Relaxed structures: I4/mmm Sr3Ti2O7(001) on Fm-3m MgO(100)

5 cells of Sr3Ti2O7(001) on 8 of MgO(100), with [120] along [001]; the film is strained by −3.9% and −3.9% in the plane and +3.0% along its normal. The learned potential PET-MAD placed the film on the substrate, for up to three pairs of terminations. DFT then relaxed up to 6 Å on each side of the interface, with the rest of the substrate held and the rest of the film rigid, and the same atoms of each slab alone.

The strained slab of I4/mmm Sr3Ti2O7(001) alone (70 O, 30 Sr and 20 Ti atoms), relaxed in r2SCAN+rVV10:
120
Lattice="5.9181 5.9181 0 -5.9181 5.9181 0 0 0 32" pbc="T T F"
O -0.299 0.635 6.77
O 0.884 4.187 6.77
O -2.667 5.37 6.77
O 2.068 7.735 6.77
O -1.484 8.92 6.77
Sr -1.487 3.008 6.917
Sr 3.248 5.372 6.917
Sr -0.304 6.559 6.918
Sr -3.85 7.74 6.917
Sr 0.879 10.107 6.917
Ti -0.303 0.637 8.737
Ti 0.881 4.188 8.739
Ti -2.67 5.371 8.742
Ti 2.065 7.739 8.74
Ti -1.487 8.923 8.744
O 0.294 2.41 8.773
O -3.255 3.593 8.771
O 2.658 3.592 8.771
O -0.892 4.777 8.772
O -4.443 5.96 8.773
O 1.479 5.96 8.775
O -2.072 7.144 8.773
O 3.843 7.144 8.772
O 0.292 8.329 8.772
O -0.89 10.696 8.771
O -0.299 0.636 10.786
Sr -1.485 3.003 10.795
O 0.883 4.186 10.786
O -2.668 5.37 10.784
Sr 3.249 5.373 10.795
Sr -0.302 6.554 10.794
Sr -3.854 7.739 10.794
O 2.067 7.739 10.785
O -1.484 8.922 10.784
Sr 0.884 10.106 10.795
Ti -0.301 0.636 12.8
O 0.291 2.412 12.779
O -3.259 3.595 12.779
O 2.658 3.594 12.78
Ti 0.883 4.187 12.8
O -0.893 4.777 12.78
Ti -2.668 5.371 12.8
O -4.443 5.961 12.78
O 1.475 5.962 12.779
O -2.076 7.146 12.779
O 3.842 7.144 12.78
Ti 2.066 7.738 12.8
O 0.291 8.328 12.78
Ti -1.484 8.922 12.8
O -0.892 10.697 12.779
Sr -1.485 3.004 14.669
Sr 3.25 5.371 14.669
Sr -0.301 6.555 14.669
Sr -3.852 7.739 14.669
Sr 0.882 10.106 14.669
O -0.301 0.636 14.818
O 0.883 4.187 14.818
O -2.668 5.371 14.818
O 2.066 7.738 14.818
O -1.484 8.921 14.818
O -1.484 3.002 17.183
O 3.251 5.37 17.183
O -0.3 6.553 17.183
O -3.851 7.737 17.183
O 0.884 10.104 17.183
Sr -0.301 0.637 17.331
Sr 0.883 4.188 17.331
Sr -2.668 5.371 17.331
Sr 2.066 7.739 17.331
Sr -1.485 8.922 17.331
O 0.292 2.41 19.223
Ti -1.484 3.003 19.2
O -3.259 3.594 19.223
O 2.658 3.595 19.22
O -0.892 4.779 19.22
Ti 3.251 5.371 19.2
O -4.443 5.962 19.22
O 1.475 5.961 19.223
Ti -0.3 6.554 19.2
O -2.076 7.144 19.223
O 3.842 7.146 19.22
Ti -3.851 7.738 19.2
O 0.291 8.33 19.22
Ti 0.883 10.105 19.2
O -0.892 10.695 19.223
Sr -0.3 0.637 21.206
O -1.484 3.002 21.215
Sr 0.884 4.188 21.206
Sr -2.667 5.372 21.206
O 3.251 5.369 21.215
O -0.3 6.553 21.215
O -3.851 7.737 21.215
Sr 2.068 7.739 21.206
Sr -1.483 8.923 21.206
O 0.884 10.104 21.215
O 0.291 2.408 23.229
O -3.26 3.592 23.229
O 2.66 3.593 23.227
O -0.891 4.777 23.227
O -4.442 5.961 23.227
O 1.475 5.959 23.229
O -2.076 7.143 23.229
O 3.843 7.144 23.227
O 0.293 8.328 23.227
O -0.893 10.694 23.229
Ti -1.485 3.004 23.261
Ti 3.25 5.371 23.261
Ti -0.301 6.555 23.261
Ti -3.852 7.738 23.261
Ti 0.882 10.105 23.261
Sr -0.3 0.639 25.082
Sr 0.883 4.19 25.082
Sr -2.668 5.374 25.082
Sr 2.067 7.741 25.082
Sr -1.484 8.925 25.082
O -1.484 3.001 25.23
O 3.251 5.368 25.23
O -0.3 6.552 25.23
O -3.851 7.736 25.23
O 0.884 10.103 25.23
